Relaxed structures: KMg4Sb3

In KMg4Sb3, every Sb atom was replaced by As or Bi. Each began in the structure of KMg4Sb3, and the atoms and the lattice relaxed within its symmetry.

KMg4Sb3 (R-3m), relaxed in HSE06 (VASP):
{"group": "R-3m", "cell": {"a": 4.725, "c": 37.906}, "sites": [["K", "3a", 0, 0, 0], ["Mg", "6c", 0, 0, 0.1978], ["Mg", "6c", 0, 0, 0.4142], ["Sb", "3b", 0, 0, 0.5], ["Sb", "6c", 0, 0, 0.2702]]}

KMg4Sb3 (R-3m), relaxed in PBEsol (VASP):
{"group": "R-3m", "cell": {"a": 4.715, "c": 37.4}, "sites": [["K", "3a", 0, 0, 0], ["Mg", "6c", 0, 0, 0.1982], ["Mg", "6c", 0, 0, 0.414], ["Sb", "3b", 0, 0, 0.5], ["Sb", "6c", 0, 0, 0.2717]]}

KMg4Sb3 (R-3m), relaxed in MS2 (VASP):
{"group": "R-3m", "cell": {"a": 4.724, "c": 37.736}, "sites": [["K", "3a", 0, 0, 0], ["Mg", "6c", 0, 0, 0.1979], ["Mg", "6c", 0, 0, 0.414], ["Sb", "3b", 0, 0, 0.5], ["Sb", "6c", 0, 0, 0.2706]]}

KMg4As3 (R-3m), relaxed in PBEsol (VASP):
{"group": "R-3m", "cell": {"a": 4.4, "c": 35.583}, "sites": [["As", "3b", 0, 0, 0.5], ["As", "6c", 0, 0, 0.2696], ["K", "3a", 0, 0, 0], ["Mg", "6c", 0, 0, 0.1977], ["Mg", "6c", 0, 0, 0.4129]]}

KMg4As3 (R-3m), relaxed in r2SCAN (VASP):
{"group": "R-3m", "cell": {"a": 4.399, "c": 35.854}, "sites": [["As", "3b", 0, 0, 0.5], ["As", "6c", 0, 0, 0.2685], ["K", "3a", 0, 0, 0], ["Mg", "6c", 0, 0, 0.1975], ["Mg", "6c", 0, 0, 0.4128]]}

KMg4As3 (R-3m), relaxed in MS2 (VASP):
{"group": "R-3m", "cell": {"a": 4.397, "c": 35.84}, "sites": [["As", "3b", 0, 0, 0.5], ["As", "6c", 0, 0, 0.2686], ["K", "3a", 0, 0, 0], ["Mg", "6c", 0, 0, 0.1975], ["Mg", "6c", 0, 0, 0.4129]]}

KMg4Bi3 (R-3m), relaxed in PBEsol (VASP):
{"group": "R-3m", "cell": {"a": 4.812, "c": 37.913}, "sites": [["Bi", "3b", 0, 0, 0.5], ["Bi", "6c", 0, 0, 0.273], ["K", "3a", 0, 0, 0], ["Mg", "6c", 0, 0, 0.1988], ["Mg", "6c", 0, 0, 0.4146]]}

KMg4Bi3 (R-3m), relaxed in MS2 (VASP):
{"group": "R-3m", "cell": {"a": 4.828, "c": 38.232}, "sites": [["Bi", "3b", 0, 0, 0.5], ["Bi", "6c", 0, 0, 0.2725], ["K", "3a", 0, 0, 0], ["Mg", "6c", 0, 0, 0.1987], ["Mg", "6c", 0, 0, 0.4151]]}

KMg4As3 (R-3m), held on the lattice of KMg4Sb3, relaxed in HSE06 (VASP):
{"group": "R-3m", "cell": {"a": 4.727, "c": 37.883}, "sites": [["As", "3b", 0, 0, 0.5], ["As", "6c", 0, 0, 0.2635], ["K", "3a", 0, 0, 0], ["Mg", "6c", 0, 0, 0.1958], ["Mg", "6c", 0, 0, 0.4168]]}

KMg4As3 (R-3m), held on the lattice of KMg4Sb3, relaxed in PBEsol (VASP):
{"group": "R-3m", "cell": {"a": 4.715, "c": 37.4}, "sites": [["As", "3b", 0, 0, 0.5], ["As", "6c", 0, 0, 0.2648], ["K", "3a", 0, 0, 0], ["Mg", "6c", 0, 0, 0.196], ["Mg", "6c", 0, 0, 0.4164]]}

KMg4As3 (R-3m), held on the lattice of KMg4Sb3, relaxed in r2SCAN (VASP):
{"group": "R-3m", "cell": {"a": 4.73, "c": 37.767}, "sites": [["As", "3b", 0, 0, 0.5], ["As", "6c", 0, 0, 0.2637], ["K", "3a", 0, 0, 0], ["Mg", "6c", 0, 0, 0.1958], ["Mg", "6c", 0, 0, 0.4165]]}

KMg4As3 (R-3m), held on the lattice of KMg4Sb3, relaxed in MS2 (VASP):
{"group": "R-3m", "cell": {"a": 4.724, "c": 37.736}, "sites": [["As", "3b", 0, 0, 0.5], ["As", "6c", 0, 0, 0.2638], ["K", "3a", 0, 0, 0], ["Mg", "6c", 0, 0, 0.1958], ["Mg", "6c", 0, 0, 0.4164]]}
